Relaxed structures from a DFT study of the aqueous cleavage of the Ge-Si bond of GeH(SiH3)2-SiH3 (a cluster model of SiGe) by OH⁻; 3 further explicit waters

They can include metastable forms and fragments. Learned potentials proposed many of the starting structures.

The reactants' complex (1 Ge, 17 H, 4 O and 3 Si atoms, charge -1, singlet), relaxed in B3LYP-D4 in a continuum of water:
25
pbc="F F F"
Si 2.252 -0.253 1.15
Ge 1.035 1.112 -0.39
Si 2.492 2.769 -1.313
Si -0.773 2.195 0.739
O -3.278 -3.577 1.224
O -2.546 -0.334 -1.344
O 0.495 -2.793 -0.937
O -1.476 -1.852 0.485
H 2.981 0.63 2.1
H 3.247 -1.1 0.444
H 1.342 -1.127 1.932
H 0.49 0.245 -1.546
H 3.022 3.632 -0.225
H 1.768 3.631 -2.284
H 3.643 2.138 -2.013
H -0.215 3.22 1.661
H -1.674 2.877 -0.225
H -1.566 1.229 1.541
H -2.581 -2.884 0.954
H -1.798 0.055 -1.819
H -2.116 -0.9 -0.615
H -0.257 -2.412 -0.365
H 0.797 -2.041 -1.468
H -1.155 -1.321 1.228
H -4.131 -3.139 1.087

The products' complex (1 Ge, 17 H, 4 O and 3 Si atoms, charge -1, singlet), relaxed in B3LYP-D4 in a continuum of water:
25
pbc="F F F"
Si 1.77 -1.221 1.25
Ge 0.617 -0.712 -0.801
Si 2.18 -0.572 -2.626
Si -2.339 -1.024 2.457
O -0.273 0.826 -0.644
O 0.279 2.605 -2.47
O -2.88 0.678 -0.706
O 0.392 2.231 1.45
H 0.865 -1.15 2.428
H 2.891 -0.269 1.476
H 2.344 -2.594 1.195
H -0.392 -1.86 -1.101
H 3.125 0.559 -2.418
H 2.982 -1.823 -2.724
H 1.491 -0.366 -3.928
H -2.001 -1.793 3.683
H -3.814 -0.896 2.359
H -1.822 -1.745 1.272
H -1.728 0.322 2.545
H 0.081 1.91 -1.758
H 1.157 2.944 -2.246
H -3.102 -0.253 -0.849
H -1.867 0.701 -0.683
H -0.08 1.829 2.193
H 0.126 1.671 0.647

An intermediate (1 Ge, 17 H, 4 O and 3 Si atoms, charge -1, singlet), relaxed in B3LYP-D4 in a continuum of water:
25
pbc="F F F"
Si 0.761 -2.399 1.724
Ge 1.328 -0.503 0.37
Si 1.625 1.536 1.589
Si -1.294 -3.11 -1.486
O -0.086 -0.156 -0.763
O -1.975 1.519 0.219
O -0.832 3.781 -0.823
O 0.45 1.906 -2.543
H 0.91 -3.679 0.989
H 1.673 -2.425 2.901
H -0.633 -2.263 2.215
H 2.55 -0.795 -0.534
H 1.808 2.684 0.664
H 2.828 1.413 2.452
H 0.441 1.79 2.449
H -0.332 -4.219 -1.901
H -2.322 -3.323 -2.596
H -2.023 -3.889 -0.395
H -0.5 -1.04 -1.055
H -1.967 1.431 1.184
H -1.315 0.85 -0.107
H -0.173 4.119 -0.198
H -1.258 3.02 -0.356
H 0.276 1.114 -1.983
H 0.06 2.638 -2.02
